Relaxed structures: Fm-3m Al(111) on Pnma Sr2Si(010)

12 cells of Al(111) on 1 of Sr2Si(010), with [01-1] along [100]; the film is strained by −1.9% and −4.1% in the plane and +2.5% along its normal. The learned potential PET-MAD placed the film on the substrate, for up to three pairs of terminations. DFT then relaxed up to 6 Å on each side of the interface, with the rest of the substrate held and the rest of the film rigid, and the same atoms of each slab alone.

The interface (72 Al, 18 Si and 36 Sr atoms), relaxed in r2SCAN+rVV10:
126
Lattice="8.0908 0 0 0 9.5599 0 0 0 50.4" pbc="T T F"
Sr 3.051 1.131 7.316
Sr 7.102 3.64 7.322
Si 6.085 0.848 7.919
Si 2.04 3.92 7.924
Sr 3.794 6.456 8.038
Sr 7.84 7.873 8.044
Sr 0.202 1.669 10.233
Sr 4.249 3.104 10.235
Si 6.105 5.738 10.162
Si 2.057 8.595 10.171
Sr 1.167 5.484 10.365
Sr 5.208 8.851 10.363
Sr 2.816 0.744 12.872
Si 6.04 0.981 12.872
Si 1.994 3.799 12.872
Sr 6.861 4.036 12.872
Sr 3.891 6.456 12.872
Sr 7.936 7.883 12.872
Sr 0.155 1.676 15.432
Sr 4.2 3.103 15.432
Sr 1.23 5.524 15.432
Si 6.096 5.761 15.432
Si 2.051 8.579 15.432
Sr 5.275 8.816 15.432
Sr 2.816 0.744 17.992
Si 6.04 0.981 17.992
Si 1.994 3.799 17.992
Sr 6.861 4.036 17.992
Sr 3.891 6.456 17.992
Sr 7.936 7.883 17.992
Sr 0.155 1.676 20.553
Sr 4.2 3.103 20.553
Sr 1.23 5.524 20.553
Si 6.096 5.761 20.553
Si 2.051 8.579 20.553
Sr 5.275 8.816 20.553
Sr 2.816 0.744 23.113
Si 6.04 0.981 23.113
Si 1.994 3.799 23.113
Sr 6.861 4.036 23.113
Sr 3.891 6.456 23.113
Sr 7.936 7.883 23.113
Sr 1.19 5.603 25.609
Sr 5.235 8.752 25.61
Sr 0.24 1.722 25.661
Sr 4.282 3.075 25.662
Si 6.098 5.739 25.751
Si 2.053 8.617 25.764
Si 6.066 1.058 27.847
Si 2.017 3.754 27.854
Sr 3.752 6.386 28.265
Sr 7.798 7.985 28.262
Sr 2.959 0.815 28.418
Sr 6.995 4.002 28.413
Al 6.093 1.196 30.297
Al 2.042 3.653 30.308
Al 6.029 6.043 31.021
Al 1.985 8.346 31.042
Al 0.619 5.962 31.193
Al 4.668 8.434 31.177
Al 0.729 1.228 31.268
Al 4.777 3.588 31.257
Al 3.426 1.304 31.511
Al 7.478 3.521 31.506
Al 3.324 5.89 31.476
Al 7.36 8.484 31.472
Al 4.756 2.019 33.739
Al 7.433 1.987 33.74
Al 0.705 4.41 33.741
Al 6.067 4.396 33.699
Al 2.012 6.793 33.697
Al 4.738 6.79 33.671
Al 7.414 6.773 33.665
Al 0.701 9.181 33.676
Al 3.386 9.153 33.669
Al 2.026 2.007 33.765
Al 3.373 4.383 33.753
Al 6.062 9.181 33.773
Al 2.031 0.372 36.123
Al 4.728 0.372 36.123
Al 7.425 0.372 36.123
Al 0.682 2.762 36.123
Al 3.379 2.762 36.123
Al 6.076 2.762 36.123
Al 2.031 5.152 36.123
Al 4.728 5.152 36.123
Al 7.425 5.152 36.123
Al 0.682 7.542 36.123
Al 3.379 7.542 36.123
Al 6.076 7.542 36.123
Al 0.682 1.169 38.476
Al 3.379 1.169 38.476
Al 6.076 1.169 38.476
Al 2.031 3.559 38.476
Al 4.728 3.559 38.476
Al 7.425 3.559 38.476
Al 0.682 5.949 38.476
Al 3.379 5.949 38.476
Al 6.076 5.949 38.476
Al 2.031 8.338 38.476
Al 4.728 8.338 38.476
Al 7.425 8.338 38.476
Al 2.034 1.976 40.833
Al 4.731 1.976 40.833
Al 7.428 1.976 40.833
Al 0.686 4.366 40.833
Al 3.383 4.366 40.833
Al 6.08 4.366 40.833
Al 2.034 6.756 40.833
Al 4.731 6.756 40.833
Al 7.428 6.756 40.833
Al 0.686 9.146 40.833
Al 3.383 9.146 40.833
Al 6.08 9.146 40.833
Al 2.033 0.394 43.206
Al 4.73 0.394 43.206
Al 7.427 0.394 43.206
Al 0.685 2.783 43.206
Al 3.382 2.783 43.206
Al 6.079 2.783 43.206
Al 2.033 5.173 43.206
Al 4.73 5.173 43.206
Al 7.427 5.173 43.206
Al 0.685 7.563 43.206
Al 3.382 7.563 43.206
Al 6.079 7.563 43.206

The slab of Pnma Sr2Si(010) alone (18 Si and 36 Sr atoms), relaxed in r2SCAN+rVV10:
54
Lattice="8.0908 0 0 0 9.5599 0 0 0 34.56" pbc="T T F"
Sr 3.051 1.131 6.601
Sr 7.102 3.64 6.606
Si 6.085 0.848 7.204
Si 2.04 3.92 7.208
Sr 3.794 6.456 7.322
Sr 7.84 7.873 7.328
Si 6.105 5.738 9.446
Sr 0.202 1.669 9.517
Sr 4.249 3.104 9.519
Si 2.057 8.595 9.455
Sr 1.167 5.484 9.649
Sr 5.208 8.851 9.647
Sr 2.816 0.744 12.156
Si 6.04 0.981 12.156
Si 1.994 3.799 12.156
Sr 6.861 4.036 12.156
Sr 3.891 6.456 12.156
Sr 7.936 7.883 12.156
Sr 0.155 1.676 14.716
Sr 4.2 3.103 14.716
Sr 1.23 5.524 14.716
Si 6.096 5.761 14.716
Si 2.051 8.579 14.716
Sr 5.275 8.816 14.716
Sr 2.816 0.744 17.277
Si 6.04 0.981 17.277
Si 1.994 3.799 17.277
Sr 6.861 4.036 17.277
Sr 3.891 6.456 17.277
Sr 7.936 7.883 17.277
Sr 0.155 1.676 19.837
Sr 4.2 3.103 19.837
Sr 1.23 5.524 19.837
Si 6.096 5.761 19.837
Si 2.051 8.579 19.837
Sr 5.275 8.816 19.837
Sr 2.816 0.744 22.397
Si 6.04 0.981 22.397
Si 1.994 3.799 22.397
Sr 6.861 4.036 22.397
Sr 3.891 6.456 22.397
Sr 7.936 7.883 22.397
Sr 1.164 5.489 24.891
Sr 5.208 8.851 24.891
Sr 0.21 1.67 25.045
Sr 4.257 3.111 25.046
Si 6.107 5.754 25.082
Si 2.061 8.587 25.083
Sr 3.808 6.475 27.202
Sr 7.851 7.863 27.199
Si 6.08 0.848 27.324
Si 2.035 3.932 27.324
Sr 3.052 1.132 27.981
Sr 7.101 3.645 27.986

The strained slab of Fm-3m Al(111) alone (72 Al atoms), relaxed in r2SCAN+rVV10:
72
Lattice="8.0908 0 0 0 9.5599 0 0 0 25.6" pbc="T T F"
Al 0.685 1.278 6.778
Al 3.382 1.278 6.778
Al 6.079 1.278 6.778
Al 2.033 3.668 6.778
Al 4.73 3.668 6.778
Al 7.427 3.668 6.778
Al 0.685 6.058 6.778
Al 3.382 6.058 6.778
Al 6.079 6.058 6.778
Al 2.033 8.448 6.778
Al 4.73 8.448 6.778
Al 7.427 8.448 6.778
Al 2.033 2.074 9.214
Al 4.73 2.074 9.214
Al 7.427 2.074 9.214
Al 0.685 4.464 9.214
Al 3.382 4.464 9.214
Al 6.079 4.464 9.214
Al 2.033 6.854 9.214
Al 4.73 6.854 9.214
Al 7.427 6.854 9.214
Al 0.685 9.244 9.214
Al 3.382 9.244 9.214
Al 6.079 9.244 9.214
Al 2.034 0.45 11.619
Al 4.731 0.45 11.619
Al 7.427 0.45 11.619
Al 0.685 2.84 11.619
Al 3.382 2.84 11.619
Al 6.079 2.84 11.619
Al 2.034 5.23 11.619
Al 4.731 5.23 11.619
Al 7.427 5.23 11.619
Al 0.685 7.62 11.619
Al 3.382 7.62 11.619
Al 6.079 7.62 11.619
Al 0.685 1.247 13.972
Al 3.382 1.247 13.972
Al 6.079 1.247 13.972
Al 2.034 3.637 13.972
Al 4.731 3.637 13.972
Al 7.427 3.637 13.972
Al 0.685 6.027 13.972
Al 3.382 6.027 13.972
Al 6.079 6.027 13.972
Al 2.034 8.417 13.972
Al 4.731 8.417 13.972
Al 7.427 8.417 13.972
Al 2.037 2.054 16.329
Al 4.734 2.054 16.329
Al 7.431 2.054 16.329
Al 0.689 4.444 16.329
Al 3.386 4.444 16.329
Al 6.083 4.444 16.329
Al 2.037 6.834 16.329
Al 4.734 6.834 16.329
Al 7.431 6.834 16.329
Al 0.689 9.224 16.329
Al 3.386 9.224 16.329
Al 6.083 9.224 16.329
Al 2.036 0.472 18.702
Al 4.733 0.472 18.702
Al 7.43 0.472 18.702
Al 0.688 2.862 18.702
Al 3.385 2.862 18.702
Al 6.081 2.862 18.702
Al 2.036 5.252 18.702
Al 4.733 5.252 18.702
Al 7.43 5.252 18.702
Al 0.688 7.642 18.702
Al 3.385 7.642 18.702
Al 6.081 7.642 18.702
